Relaxed point defects in CdTe (P63mc)

Each is one defect in a periodic cell, named by the atoms that it adds and removes. Nearby atoms may have rearranged, and its site needn't be the most stable one. Unless it was free, the lattice is the bulk crystal's, which may come from another functional.

Na in place of one Cd atom (Cd23NaTe24, charge +1), relaxed in r2SCAN:
48
Lattice="9.2635 0 -7.5962 -4.6318 8.0225 -7.5962 4.6318 8.0225 7.5962" pbc="T T T"
Cd 2.339 9.312 -11.397
Cd 6.89 9.274 -11.282
Te 4.639 5.391 -8.562
Te 2.317 9.385 -8.544
Te 6.918 9.376 -8.458
Cd 2.317 6.734 -7.583
Cd 4.647 10.803 -7.626
Cd 7.14 14.599 -7.59
Cd 6.947 6.721 -7.536
Cd 9.319 10.459 -7.455
Cd 4.08 2.994 -7.317
Cd 0.434 10.995 -7.349
Na 9.338 3.297 -7.212
Te -2.372 6.702 -4.842
Te 2.372 6.698 -4.776
Te 4.652 10.718 -4.772
Te 6.99 14.689 -4.761
Te 6.967 6.641 -4.713
Te -0.034 10.604 -4.679
Te 4.554 2.586 -4.614
Te 9.378 10.604 -4.622
Te 9.262 2.684 -4.445
Cd -0.017 5.462 -3.923
Cd 6.961 9.344 -3.879
Cd 4.646 5.313 -3.824
Cd 2.367 9.354 -3.808
Cd -0.031 13.302 -3.797
Cd 9.294 13.318 -3.824
Cd 4.657 13.388 -3.843
Cd 9.275 5.365 -3.662
Te -0.041 5.672 -1.154
Te 1.441 1.093 -1.128
Te 12.509 9.122 -1.131
Te 4.61 5.393 -0.982
Te 2.385 9.363 -0.983
Te 6.92 9.36 -1.018
Te -0.019 13.041 -0.974
Te 4.61 13.517 -1.009
Te 9.3 5.504 -0.851
Cd 4.625 10.818 -0.161
Cd 2.148 14.55 -0.071
Cd 2.276 6.715 -0.031
Cd 6.915 6.727 0.026
Te 4.642 10.83 2.663
Te 2.307 6.596 2.797
Te 6.908 6.613 2.833
Cd 2.528 9.268 3.659
Cd 6.748 9.292 3.679

Na in place of one Cd atom (Cd47NaTe48, charge -1), relaxed in r2SCAN:
96
Lattice="0 0 15.1924 13.8953 8.0225 0 0 16.0449 0" pbc="T T T"
Te 2.313 6.694 2.813
Te 6.95 6.692 2.832
Te 11.583 6.703 2.834
Te 0.013 10.715 2.827
Te 4.642 10.708 2.831
Te 9.28 10.69 2.811
Te 2.336 14.73 2.821
Te 6.969 14.709 2.828
Te 11.603 14.717 2.834
Te 4.636 18.714 2.839
Te 9.275 18.725 2.839
Te 0.01 2.684 2.919
Cd 2.293 1.36 3.83
Cd 0.018 5.326 3.822
Cd 4.622 5.354 3.763
Cd 9.276 5.361 3.772
Cd 2.327 9.356 3.762
Cd 6.969 9.375 3.762
Cd 11.613 9.39 3.824
Cd 0.019 13.399 3.763
Cd 4.636 13.388 3.765
Cd 9.289 13.361 3.76
Cd 6.954 17.387 3.775
Cd 11.597 17.386 3.774
Te 4.615 5.349 6.613
Te 9.243 5.339 6.619
Te 2.301 9.357 6.61
Te 6.931 9.353 6.61
Te 4.62 13.365 6.614
Te 9.248 13.361 6.61
Te 6.939 17.37 6.622
Te 11.567 17.384 6.622
Te 13.888 21.385 6.612
Te 11.557 9.348 6.674
Te 13.887 13.382 6.673
Te 2.317 17.371 6.68
Cd 4.633 2.677 7.583
Cd 2.311 6.691 7.592
Cd 6.929 6.68 7.576
Cd 4.617 10.691 7.568
Cd 9.237 10.693 7.587
Cd 13.883 10.694 7.63
Cd 2.306 14.69 7.59
Cd 6.936 14.695 7.579
Cd 11.555 14.708 7.579
Cd 9.249 18.712 7.582
Cd 13.885 18.715 7.578
Cd 11.566 22.708 7.577
Te 4.663 2.691 10.413
Te 2.334 6.702 10.422
Te 6.953 6.69 10.42
Te 0.014 10.712 10.423
Te 4.644 10.707 10.41
Te 9.257 10.716 10.419
Te 2.332 14.701 10.421
Te 6.965 14.713 10.424
Te 11.565 14.732 10.411
Te 9.275 18.726 10.427
Te 11.591 22.7 10.407
Te 0.006 2.681 10.464
Cd 4.637 5.357 11.399
Cd 9.267 5.353 11.394
Cd 11.562 9.332 11.374
Cd 2.33 9.374 11.382
Cd 6.955 9.365 11.382
Cd 0.019 13.382 11.406
Cd 4.65 13.378 11.387
Cd 9.277 13.377 11.407
Cd 13.888 13.416 11.394
Cd 2.36 17.382 11.39
Cd 6.963 17.386 11.395
Cd 11.595 17.399 11.393
Te 4.614 5.332 14.241
Te 6.891 9.342 14.22
Te 11.47 9.282 14.171
Te 2.316 9.396 14.22
Te 4.661 13.342 14.225
Te 0.001 13.389 14.245
Te 9.281 13.359 14.245
Te 13.887 13.458 14.188
Te 2.39 17.342 14.184
Te 6.976 17.36 14.232
Te 11.566 17.422 14.231
Te 9.223 21.353 14.232
Cd 2.282 6.706 15.139
Cd 9.241 10.648 15.137
Cd 2.355 14.729 15.148
Cd 6.921 6.67 15.176
Cd 11.531 6.675 15.172
Cd 4.619 10.695 15.182
Na 13.858 10.677 15.157
Cd 6.968 14.687 15.174
Cd 11.612 14.736 15.17
Cd 4.633 18.672 15.176
Cd 9.252 18.706 15.189
Cd 13.891 18.74 15.173

One interstitial H atom (Cd24HTe24, charge +1), loosely relaxed in r2SCAN:
49
Lattice="9.2635 0 -7.5962 -4.6318 8.0225 -7.5962 4.6318 8.0225 7.5962" pbc="T T T"
Cd 4.72 5.365 -11.351
Cd 1.757 9.047 -11.169
Te 4.582 5.314 -8.529
Te 2.264 9.314 -8.457
Te 6.911 9.312 -8.528
Cd 2.249 6.599 -7.565
Cd 6.894 6.627 -7.588
Cd 4.619 10.682 -7.614
Cd 9.224 10.654 -7.587
Te 9.657 2.916 -4.913
Te 4.624 2.769 -4.789
Te -2.276 6.706 -4.772
Te 6.974 6.734 -4.755
Te 4.661 10.713 -4.779
Te 7.008 14.661 -4.784
Te 2.367 6.723 -4.742
Te 9.299 10.732 -4.75
Te 0.067 10.759 -4.744
H 8.249 2.165 -4.331
Cd 2.327 1.384 -3.83
Cd 0.061 5.401 -3.812
Cd 2.371 9.395 -3.797
Cd 6.987 9.415 -3.8
Cd 4.665 13.363 -3.804
Cd 4.684 5.43 -3.745
Cd 9.328 5.579 -3.749
Cd -2.115 9.309 -3.728
Te 2.303 1.28 -0.987
Te 9.196 5.327 -0.952
Te -0.037 5.354 -0.974
Te 2.268 9.336 -0.966
Te 6.88 9.319 -0.967
Te 11.527 9.324 -0.953
Te -0.048 13.327 -0.951
Te 4.583 13.327 -0.968
Te 4.581 5.314 -0.929
Cd -0.031 2.644 -0.205
Cd 4.556 2.648 0.025
Cd 11.528 6.638 -0.041
Cd 2.271 6.671 -0.009
Cd 6.877 6.657 0.015
Cd 9.19 10.642 -0.049
Cd 4.571 10.654 -0.007
Cd 2.263 14.649 -0.019
Te 7.006 6.725 2.846
Te 2.403 6.755 2.831
Te 4.659 10.752 2.831
Cd 4.703 5.409 3.818
Cd 2.365 9.426 3.793

One interstitial H atom (Cd24HTe24, charge -1), loosely relaxed in r2SCAN:
49
Lattice="9.2635 0 -7.5962 -4.6318 8.0225 -7.5962 4.6318 8.0225 7.5962" pbc="T T T"
H 4.794 8.08 -14.276
Cd 4.728 5.464 -11.368
Cd 2.453 9.408 -11.369
Te 4.569 5.383 -8.524
Te 2.361 9.296 -8.52
Te 6.966 9.304 -8.487
Cd 2.146 6.585 -7.589
Cd 7.008 6.583 -7.631
Cd 0.108 10.736 -7.61
Cd 4.644 10.656 -7.56
Cd 9.304 1.918 -7.359
Cd -2.92 7.061 -7.366
Te 4.788 2.748 -4.803
Te 7.028 6.768 -4.762
Te 0.075 10.735 -4.763
Te 7.004 14.755 -4.758
Te 9.377 2.787 -4.651
Te 2.376 6.723 -4.732
Te 4.7 10.787 -4.713
Te 9.346 10.792 -4.745
Te -2.152 6.711 -4.639
Cd 2.439 1.419 -3.943
Cd 4.725 5.412 -3.812
Cd 9.351 5.475 -3.768
Cd 2.396 9.411 -3.79
Cd 7.035 9.44 -3.803
Cd -2.234 9.399 -3.735
Cd 4.728 13.456 -3.665
Cd 0.137 5.362 -3.623
Te 2.512 1.442 -1.135
Te 4.617 5.382 -0.967
Te 11.482 9.304 -1.044
Te 6.906 9.393 -0.96
Te -0.089 13.275 -1.024
Te 9.194 5.312 -0.936
Te 2.323 9.292 -0.948
Te 4.363 13.48 -0.87
Te -0.038 5.046 -0.834
Cd 2.179 6.573 -0.055
Cd 4.588 10.796 -0.064
Cd 11.529 6.64 -0.03
Cd 6.909 6.715 -0.005
Cd 0.025 10.638 0.011
Cd 9.247 10.716 -0.047
Te 2.393 6.748 2.796
Te 7.042 6.726 2.824
Te 4.725 10.777 2.792
Cd 4.715 5.407 3.747
Cd 2.426 9.43 3.727

One interstitial H atom (Cd24HTe24, atomic moments summing to 0.5 μB), loosely relaxed in r2SCAN:
49
Lattice="9.2635 0 -7.5962 -4.6318 8.0225 -7.5962 4.6318 8.0225 7.5962" pbc="T T T"
Cd 4.66 5.399 -11.388
Cd 2.083 9.247 -11.288
Te 4.573 5.313 -8.548
Te 2.203 9.282 -8.462
Te 6.89 9.319 -8.54
Cd 2.245 6.601 -7.56
Cd 6.883 6.635 -7.589
Cd 4.542 10.637 -7.637
Cd 9.208 10.651 -7.589
Cd 6.875 14.652 -7.594
Cd -0.097 10.649 -7.545
Te 9.872 3.035 -5.01
Te 4.57 2.718 -4.773
Te -2.297 6.729 -4.766
Te 4.681 10.696 -4.788
Te 6.931 14.658 -4.757
Te 2.371 6.707 -4.732
Te 6.976 6.708 -4.748
Te 0.133 10.748 -4.723
Te 9.294 10.741 -4.745
H 8.275 2.143 -4.273
Cd 0.039 5.422 -3.819
Cd 4.679 5.362 -3.768
Cd 9.357 5.528 -3.783
Cd -2.132 9.367 -3.758
Cd 2.409 9.377 -3.791
Cd 6.995 9.392 -3.805
Cd 4.638 13.34 -3.793
Te 2.285 1.271 -1
Te 9.196 5.306 -0.968
Te -0.054 5.358 -0.988
Te 2.259 9.318 -0.955
Te 6.879 9.309 -0.965
Te -0.065 13.33 -0.952
Te 4.569 13.313 -0.954
Te 4.566 5.294 -0.933
Te 11.525 9.33 -0.918
Cd -0.022 2.652 -0.144
Cd 2.259 6.646 0.017
Cd 6.877 6.631 -0.001
Cd 4.562 10.64 0
Cd 9.181 10.652 -0.012
Cd 2.25 14.653 -0.013
Te 6.99 6.71 2.835
Te 4.644 10.769 2.837
Te 2.412 6.82 2.851
Cd 4.681 5.404 3.805
Cd 6.93 9.389 3.764
Cd 2.359 9.462 3.836

One interstitial Zn atom (Cd48Te48Zn, charge +2), relaxed in r2SCAN:
97
Lattice="0 0 15.1924 13.8953 8.0225 0 0 16.0449 0" pbc="T T T"
Te 0.003 2.616 2.848
Te 2.35 6.659 2.841
Te 6.963 6.72 2.838
Te 0.005 10.595 2.82
Te 4.6 10.686 2.838
Te 9.177 10.748 2.818
Te 2.271 14.737 2.848
Te 6.947 14.746 2.84
Te 11.563 14.681 2.842
Zn 0.016 16.05 2.801
Te 9.305 18.706 2.839
Te 4.723 18.77 2.82
Te 11.642 22.761 2.845
Cd 4.665 5.374 3.857
Cd 0.009 5.576 3.933
Cd 2.33 9.324 3.856
Cd 6.918 9.368 3.856
Cd 11.375 9.475 3.925
Cd 0.006 13.133 3.929
Cd 4.846 13.252 3.932
Cd 9.248 13.398 3.855
Cd 11.577 17.347 3.857
Cd 6.988 17.395 3.857
Cd 2.526 17.501 3.931
Cd 9.077 21.281 3.92
Te 4.626 5.342 6.675
Te 2.308 9.349 6.675
Te 6.939 9.351 6.675
Te 11.563 9.357 6.708
Te 4.626 13.359 6.708
Te 9.255 13.365 6.675
Te 13.886 13.365 6.709
Te 2.317 17.378 6.71
Te 6.942 17.375 6.676
Te 11.572 17.374 6.676
Te 9.255 21.385 6.702
Te 13.887 21.376 6.711
Cd 2.323 6.686 7.644
Cd 6.924 6.684 7.643
Cd 11.565 6.676 7.643
Cd 4.624 10.665 7.644
Cd 9.23 10.703 7.648
Cd 13.887 10.692 7.644
Cd 2.312 14.696 7.643
Cd 6.955 14.708 7.643
Cd 11.553 14.711 7.645
Cd 4.649 18.726 7.649
Cd 9.255 18.694 7.643
Cd 13.887 18.681 7.648
Te 0.01 2.678 10.471
Te 2.325 6.686 10.471
Te 6.958 6.686 10.469
Te 0.009 10.69 10.473
Te 4.64 10.699 10.47
Te 9.266 10.704 10.473
Te 2.329 14.709 10.47
Te 6.957 14.711 10.47
Te 11.588 14.709 10.471
Te 4.647 18.725 10.475
Te 9.272 18.723 10.47
Te 11.586 22.731 10.47
Cd 0.01 5.356 11.407
Cd 4.642 5.355 11.409
Cd 2.329 9.359 11.406
Cd 6.954 9.359 11.403
Cd 11.584 9.366 11.387
Cd 0.011 13.367 11.387
Cd 4.647 13.371 11.406
Cd 9.273 13.378 11.409
Cd 2.332 17.388 11.394
Cd 6.961 17.384 11.409
Cd 11.585 17.383 11.406
Cd 9.269 21.394 11.408
Te 6.931 9.347 14.246
Te 11.559 9.355 14.24
Te 2.317 17.379 14.248
Te 11.564 17.366 14.249
Te 13.893 21.368 14.24
Te 4.628 5.346 14.253
Te 2.312 9.341 14.25
Te 4.633 13.358 14.258
Te 9.255 13.367 14.254
Te 13.888 13.369 14.258
Te 6.947 17.373 14.253
Te 9.255 21.383 14.258
Cd 13.882 10.693 15.112
Cd 2.315 14.695 15.112
Cd 11.576 22.717 15.112
Cd 2.313 6.674 15.179
Cd 6.94 6.679 15.175
Cd 4.62 10.681 15.175
Cd 9.236 10.694 15.156
Cd 6.944 14.703 15.178
Cd 11.568 14.699 15.18
Cd 4.64 18.72 15.159
Cd 9.257 18.708 15.177
Cd 13.886 18.686 15.158

One interstitial Zn atom (Cd48Te48Zn), relaxed in r2SCAN:
97
Lattice="0 0 15.1924 13.8953 8.0225 0 0 16.0449 0" pbc="T T T"
Zn 13.883 24.052 1.358
Te 2.332 6.713 2.839
Te 6.941 6.692 2.84
Te 0.012 10.702 2.841
Te 4.658 10.69 2.838
Te 9.276 10.704 2.839
Te 6.978 14.707 2.837
Te 11.587 14.729 2.839
Te 4.645 18.724 2.84
Te 9.265 18.709 2.841
Te 0.012 2.75 2.871
Te 11.52 6.65 2.883
Te 2.391 14.673 2.872
Cd 9.202 5.313 3.844
Cd 0.015 5.43 3.839
Cd 4.633 5.357 3.797
Cd 2.336 9.379 3.801
Cd 6.967 9.359 3.799
Cd 11.592 9.367 3.793
Cd 4.711 13.339 3.842
Cd 0.012 13.376 3.799
Cd 9.287 13.378 3.8
Cd 2.333 17.385 3.796
Cd 6.956 17.376 3.798
Cd 11.587 17.396 3.8
Te 4.616 5.345 6.638
Te 6.934 9.347 6.64
Te 2.31 9.353 6.641
Te 11.567 9.354 6.637
Te 9.254 13.365 6.64
Te 2.306 17.374 6.64
Te 6.938 17.368 6.639
Te 11.561 17.374 6.641
Te 13.883 21.383 6.642
Te 9.237 5.332 6.678
Te 4.638 13.355 6.678
Te 13.886 13.382 6.676
Cd 2.31 6.684 7.609
Cd 6.925 6.679 7.61
Cd 11.562 6.676 7.59
Cd 4.623 10.68 7.61
Cd 9.246 10.69 7.589
Cd 13.884 10.694 7.587
Cd 2.309 14.696 7.59
Cd 6.946 14.7 7.611
Cd 11.561 14.704 7.608
Cd 4.626 18.714 7.585
Cd 9.247 18.701 7.61
Cd 13.883 18.702 7.589
Te 0.014 2.687 10.429
Te 4.663 2.692 10.421
Te 2.328 6.689 10.45
Te 11.589 6.693 10.433
Te 0.013 10.681 10.427
Te 9.259 10.714 10.427
Te 2.33 14.714 10.433
Te 11.587 14.711 10.448
Te 6.961 6.695 10.452
Te 4.642 10.704 10.451
Te 6.956 14.715 10.451
Te 9.278 18.726 10.451
Cd 2.344 1.355 11.344
Cd 0.012 13.362 11.349
Cd 0.011 5.356 11.4
Cd 4.647 5.358 11.395
Cd 9.278 5.357 11.402
Cd 2.331 9.363 11.395
Cd 6.958 9.37 11.394
Cd 11.581 9.377 11.352
Cd 4.642 13.379 11.405
Cd 9.272 13.38 11.395
Cd 6.963 17.389 11.395
Cd 11.592 17.384 11.394
Te 2.367 1.369 14.18
Te 4.634 5.354 14.236
Te 9.27 5.353 14.245
Te 2.313 9.338 14.234
Te 6.922 9.359 14.233
Te 11.519 9.384 14.193
Te 13.887 13.346 14.244
Te 4.597 13.378 14.247
Te 9.238 13.375 14.234
Te 6.954 17.379 14.235
Te 11.562 17.357 14.233
Te 13.882 21.319 14.189
Cd 2.306 6.668 15.189
Cd 6.948 6.685 15.188
Cd 13.892 10.647 15.172
Cd 4.613 10.699 15.188
Cd 9.219 10.708 15.187
Cd 2.254 14.733 15.171
Cd 6.923 14.704 15.187
Cd 11.568 14.686 15.188
Cd 4.658 18.733 15.188
Cd 9.261 18.719 15.188
Cd 13.883 18.664 15.19
Cd 11.606 22.743 15.177

One interstitial Zn atom (Cd48Te48Zn, charge +1, atomic moments summing to 0.6 μB), relaxed in r2SCAN:
97
Lattice="0 0 15.1924 13.8953 8.0225 0 0 16.0449 0" pbc="T T T"
Cd 4.653 18.729 -0.001
Zn 0.024 0.013 1.729
Te 0.009 2.659 2.846
Te 4.664 2.692 2.842
Te 2.343 6.677 2.839
Te 6.964 6.713 2.838
Te 0.011 10.674 2.84
Te 4.621 10.697 2.839
Te 9.251 10.716 2.839
Te 2.305 14.725 2.847
Te 6.954 14.733 2.838
Te 11.574 14.696 2.839
Te 9.295 18.717 2.837
Te 11.618 22.748 2.84
Cd 9.229 5.327 3.823
Cd 0.012 5.416 3.829
Cd 4.661 5.364 3.815
Cd 2.329 9.346 3.816
Cd 6.942 9.375 3.814
Cd 4.694 13.348 3.83
Cd 9.258 13.387 3.816
Cd 6.976 17.398 3.815
Cd 11.59 17.367 3.815
Cd 2.404 1.39 3.874
Cd 11.511 9.411 3.873
Cd 0.013 13.281 3.877
Te 4.625 5.342 6.649
Te 2.304 9.347 6.648
Te 6.932 9.355 6.647
Te 9.247 13.364 6.648
Te 6.94 17.377 6.649
Te 11.569 17.369 6.647
Te 2.308 1.332 6.676
Te 9.257 5.343 6.655
Te 11.564 9.354 6.678
Te 4.613 13.366 6.658
Te 13.882 13.355 6.657
Te 13.884 21.38 6.68
Cd 2.31 6.674 7.603
Cd 6.934 6.683 7.603
Cd 11.561 6.673 7.622
Cd 4.614 10.682 7.605
Cd 9.23 10.699 7.615
Cd 13.883 10.693 7.622
Cd 2.308 14.698 7.623
Cd 6.936 14.705 7.604
Cd 11.56 14.697 7.604
Cd 4.639 18.722 7.612
Cd 9.256 18.706 7.603
Cd 13.883 18.684 7.615
Te 2.329 6.689 10.442
Te 6.959 6.693 10.442
Te 4.64 10.702 10.444
Te 6.958 14.715 10.443
Te 11.588 14.711 10.444
Te 9.276 18.724 10.442
Te 0.012 2.684 10.46
Te 4.654 2.686 10.451
Te 11.587 6.689 10.46
Te 0.011 10.69 10.454
Te 9.265 10.707 10.454
Te 2.331 14.712 10.462
Cd 2.338 1.35 11.373
Cd 9.265 5.349 11.385
Cd 0.012 5.365 11.386
Cd 4.646 5.361 11.392
Cd 2.332 9.36 11.393
Cd 6.953 9.364 11.392
Cd 11.584 9.371 11.373
Cd 0.012 13.367 11.373
Cd 4.653 13.372 11.387
Cd 9.273 13.383 11.393
Cd 6.966 17.387 11.392
Cd 11.586 17.383 11.392
Te 4.619 5.347 14.234
Te 9.233 5.33 14.236
Te 2.308 9.346 14.234
Te 6.93 9.351 14.234
Te 11.545 9.364 14.232
Te 4.633 13.353 14.238
Te 9.248 13.365 14.235
Te 13.882 13.381 14.236
Te 2.332 17.39 14.233
Te 6.941 17.369 14.234
Te 11.563 17.369 14.233
Te 13.882 21.355 14.232
Cd 13.884 10.705 15.116
Cd 2.316 14.69 15.117
Cd 11.548 22.708 15.115
Cd 2.311 6.679 15.189
Cd 6.927 6.684 15.188
Cd 4.616 10.677 15.189
Cd 9.222 10.702 15.189
Cd 6.941 14.703 15.189
Cd 11.555 14.7 15.188
Cd 9.253 18.699 15.188
Cd 13.882 18.673 15.19

One interstitial C atom (CCd24Te24, charge +2), loosely relaxed in r2SCAN:
49
Lattice="9.2635 0 -7.5962 -4.6318 8.0225 -7.5962 4.6318 8.0225 7.5962" pbc="T T T"
C 5.668 8.628 -13.483
Cd 4.605 5.407 -11.378
Cd 2.361 9.302 -11.386
Te 4.597 5.329 -8.563
Te 2.218 9.352 -8.566
Te 6.856 9.341 -8.437
Cd 8.981 2.841 -7.76
Cd 6.865 6.644 -7.556
Cd 2.324 6.702 -7.605
Cd 9.212 10.647 -7.552
Cd 4.504 10.688 -7.575
Cd 6.922 14.686 -7.595
Cd 0.008 10.703 -7.465
Te 9.382 2.481 -4.835
Te 4.774 2.733 -4.82
Te 2.399 6.762 -4.779
Te -2.438 6.907 -4.813
Te 4.716 10.697 -4.754
Te 6.948 14.712 -4.781
Te 7.04 6.655 -4.736
Te 0.174 10.786 -4.661
Te 9.302 10.764 -4.735
Cd 4.681 5.382 -3.812
Cd 9.389 5.367 -3.802
Cd 0.099 5.507 -3.85
Cd 7.029 9.358 -3.788
Cd 4.689 13.361 -3.817
Cd 2.464 9.383 -3.724
Cd -2.022 9.537 -3.557
Te 4.572 5.265 -0.983
Te 9.261 5.298 -0.987
Te -0.058 5.463 -1.027
Te 11.492 9.297 -1.028
Te -0.078 13.3 -0.96
Te 4.706 13.305 -0.986
Te 2.269 9.344 -0.918
Te 6.898 9.287 -0.939
Te 2.11 1.226 -0.074
Cd 6.91 6.579 -0.07
Cd 9.216 10.67 -0.084
Cd 2.328 14.38 -0.117
Cd 2.321 6.665 -0.037
Cd 4.587 10.648 -0.017
Te 2.372 6.701 2.789
Te 6.992 6.663 2.807
Te 4.597 10.827 2.846
Cd 6.999 9.423 3.012
Cd 2.321 9.362 3.74
Cd 4.66 5.45 3.827

One interstitial C atom (CCd24Te24, charge +4), relaxed in r2SCAN:
49
Lattice="9.2635 0 -7.5962 -4.6318 8.0225 -7.5962 4.6318 8.0225 7.5962" pbc="T T T"
C 4.672 8.059 -12.489
Te 4.606 5.332 -8.517
Te 2.293 9.342 -8.527
Te 6.938 9.346 -8.524
Cd 2.286 6.663 -7.665
Cd 4.607 10.67 -7.659
Cd 6.914 6.673 -7.645
Te 9.316 2.113 -4.816
Te 4.481 2.824 -4.803
Te 6.914 6.679 -4.809
Te 2.282 6.761 -4.825
Te -2.791 7.022 -4.825
Te 9.295 10.507 -4.794
Te 4.718 10.679 -4.822
Te 0.243 10.828 -4.8
Te 7.51 15.051 -4.824
Cd 2.315 1.358 -3.763
Cd 4.59 5.468 -3.784
Cd 6.945 9.324 -3.761
Cd 2.438 9.362 -3.759
Cd 6.613 1.596 -3.65
Cd -1.872 9.596 -3.63
Cd 9.309 12.97 -3.644
Cd 0.56 5.04 -3.546
Cd 9.254 5.978 -3.532
Cd 4.083 13.03 -3.545
Te 4.608 5.356 -0.978
Te 2.308 9.315 -0.958
Te 6.904 9.336 -0.959
Te 2.364 1.357 -0.936
Te 11.506 9.377 -0.943
Te -0.023 13.295 -0.932
Te -0.005 5.323 -0.848
Te 9.237 5.362 -0.834
Te 4.585 13.312 -0.835
Cd -0.02 2.595 -0.205
Cd 11.606 6.701 -0.189
Cd 2.249 14.719 -0.208
Cd 4.647 2.728 -0.013
Cd 2.332 6.675 0.001
Cd 6.87 6.69 -0.002
Cd 0.022 10.621 -0.013
Cd 4.598 10.603 0.017
Cd 9.168 10.67 -0.021
Te 2.366 6.631 2.835
Te 6.976 6.758 2.834
Te 4.613 10.656 2.85
Cd 4.693 5.426 3.841
Cd 2.369 9.284 3.823

One interstitial C atom (CCd24Te24), loosely relaxed in r2SCAN:
49
Lattice="9.2635 0 -7.5962 -4.6318 8.0225 -7.5962 4.6318 8.0225 7.5962" pbc="T T T"
Te 4.535 5.327 -8.556
Te 6.853 9.346 -8.598
Te 2.252 9.33 -8.501
Cd 2.233 6.656 -7.573
Cd 6.821 6.683 -7.596
Cd 9.182 10.649 -7.618
Cd 4.536 10.705 -7.58
Cd 4.555 2.688 -7.535
Cd -0.036 10.693 -7.537
Cd 6.892 14.688 -7.502
Te 10.358 2.822 -5.348
Te -2.322 6.456 -4.815
Te 6.718 6.887 -4.77
Te 9.253 10.716 -4.771
Te 4.723 2.695 -4.721
Te 2.257 6.718 -4.735
Te 0.121 10.69 -4.689
Te 4.662 10.824 -4.738
Te 6.969 14.937 -4.681
C 8.681 3.197 -4.262
Cd 0.025 5.271 -3.795
Cd 4.545 5.357 -3.793
Cd -2.032 9.001 -3.777
Cd 11.538 9.279 -3.849
Cd 9.154 13.375 -3.802
Cd 4.663 13.512 -3.807
Cd 7.251 1.638 -3.716
Cd 8.768 5.319 -3.724
Cd 2.443 9.379 -3.745
Cd 6.939 9.5 -3.73
Te 2.356 1.266 -1.052
Te -0.101 5.362 -0.959
Te 11.438 9.306 -0.983
Te 4.579 13.33 -0.963
Te 4.543 5.327 -0.933
Te 9.194 5.369 -0.895
Te 2.26 9.301 -0.909
Te 6.892 9.347 -0.903
Te -0.104 13.343 -0.95
Cd -0.071 2.586 -0.505
Cd 2.239 14.646 -0.059
Cd 6.858 6.654 0.037
Cd 4.557 10.665 0.03
Cd 2.239 6.622 0.105
Te 2.073 6.613 2.922
Te 6.868 6.661 2.872
Te 4.634 10.622 2.875
Cd 7.041 9.348 3.694
Cd 4.474 5.383 3.794

One interstitial C atom (CCd24Te24, charge -2), relaxed in r2SCAN:
49
Lattice="9.2635 0 -7.5962 -4.6318 8.0225 -7.5962 4.6318 8.0225 7.5962" pbc="T T T"
Cd 4.581 5.369 -11.219
Cd 2.387 9.372 -11.247
Te 6.989 9.232 -8.785
Te 4.514 5.397 -8.393
Te 2.553 9.338 -8.421
Cd 4.614 2.72 -7.569
Cd 6.967 6.705 -7.593
Cd 2.084 6.671 -7.534
Cd 9.106 10.491 -7.53
Cd 4.917 10.558 -7.486
Cd 6.806 14.649 -7.531
C -2.875 8.912 -7.427
Cd -2.247 9.333 -5.327
Te 4.745 2.723 -4.757
Te 0.132 10.789 -4.804
Te 9.204 2.734 -4.654
Te 2.257 6.678 -4.668
Te 6.98 6.755 -4.717
Te 9.233 10.73 -4.688
Te 6.911 14.724 -4.667
Te 4.661 10.763 -4.638
Te -2.329 6.54 -4.509
Cd 2.333 1.504 -3.84
Cd 4.661 5.397 -3.84
Cd 11.531 9.349 -3.773
Cd 9.242 5.339 -3.687
Cd 2.348 9.364 -3.744
Cd 6.95 9.388 -3.688
Cd -0.009 5.312 -3.579
Cd 4.588 13.45 -3.614
Te 3.284 1.228 -1.276
Te 4.64 5.591 -0.991
Te 11.432 9.272 -0.951
Te -0.271 13.15 -0.952
Te 2.269 9.329 -0.891
Te 6.887 9.438 -0.851
Te -0.049 5.087 -0.778
Te 9.155 5.254 -0.841
Te 4.328 13.447 -0.799
Cd 0.045 2.222 0.018
Cd 5.03 3.004 -0.023
Cd 2.179 6.619 0.007
Cd 4.538 10.781 0.038
Cd 6.955 6.766 0.103
Cd 1.703 14.74 0.221
Te 2.269 6.688 2.863
Te 6.918 6.753 2.92
Te 4.583 10.705 2.895
Cd 4.601 5.392 3.829

One interstitial C atom (CCd24Te24, charge +1, atomic moments summing to 0.6 μB), loosely relaxed in r2SCAN:
49
Lattice="9.2635 0 -7.5962 -4.6318 8.0225 -7.5962 4.6318 8.0225 7.5962" pbc="T T T"
Te 4.544 5.336 -8.557
Te 2.249 9.337 -8.517
Te 6.86 9.338 -8.494
Cd 6.832 6.64 -7.573
Cd 2.239 6.653 -7.587
Cd 9.2 10.662 -7.577
Cd 4.512 10.69 -7.54
Cd 6.921 14.681 -7.496
Te 10.247 2.763 -5.384
Te -2.344 6.586 -4.8
Te 2.271 6.738 -4.753
Te 4.639 2.723 -4.748
Te 6.829 6.759 -4.739
Te 0.098 10.724 -4.72
Te 9.239 10.742 -4.748
Te 4.67 10.792 -4.715
Te 6.968 14.944 -4.686
C 8.677 3.097 -4.242
Cd 11.509 9.292 -3.862
Cd 0.009 5.319 -3.849
Cd 4.548 5.381 -3.784
Cd 6.954 9.42 -3.754
Cd 9.168 13.41 -3.794
Cd 4.682 13.491 -3.799
Cd 7.066 1.644 -3.73
Cd 2.428 9.386 -3.743
Cd 8.941 5.286 -3.636
Cd -1.855 9.034 -3.599
Te 2.327 1.273 -1.034
Te -0.078 5.4 -0.997
Te 11.405 9.285 -0.998
Te 4.58 13.338 -0.957
Te 4.545 5.33 -0.935
Te 2.25 9.316 -0.912
Te 6.878 9.335 -0.92
Te -0.092 13.337 -0.939
Cd -0.117 2.627 -0.768
Te 9.202 5.347 -0.839
Cd 2.244 14.641 -0.057
Cd 4.591 2.672 0.017
Cd 6.846 6.665 0.036
Cd 4.56 10.667 0.011
Cd 9.16 10.714 0.024
Cd 2.259 6.648 0.082
Te 2.114 6.599 2.906
Te 6.892 6.648 2.869
Te 4.604 10.647 2.867
Cd 6.984 9.331 3.697
Cd 4.514 5.406 3.819
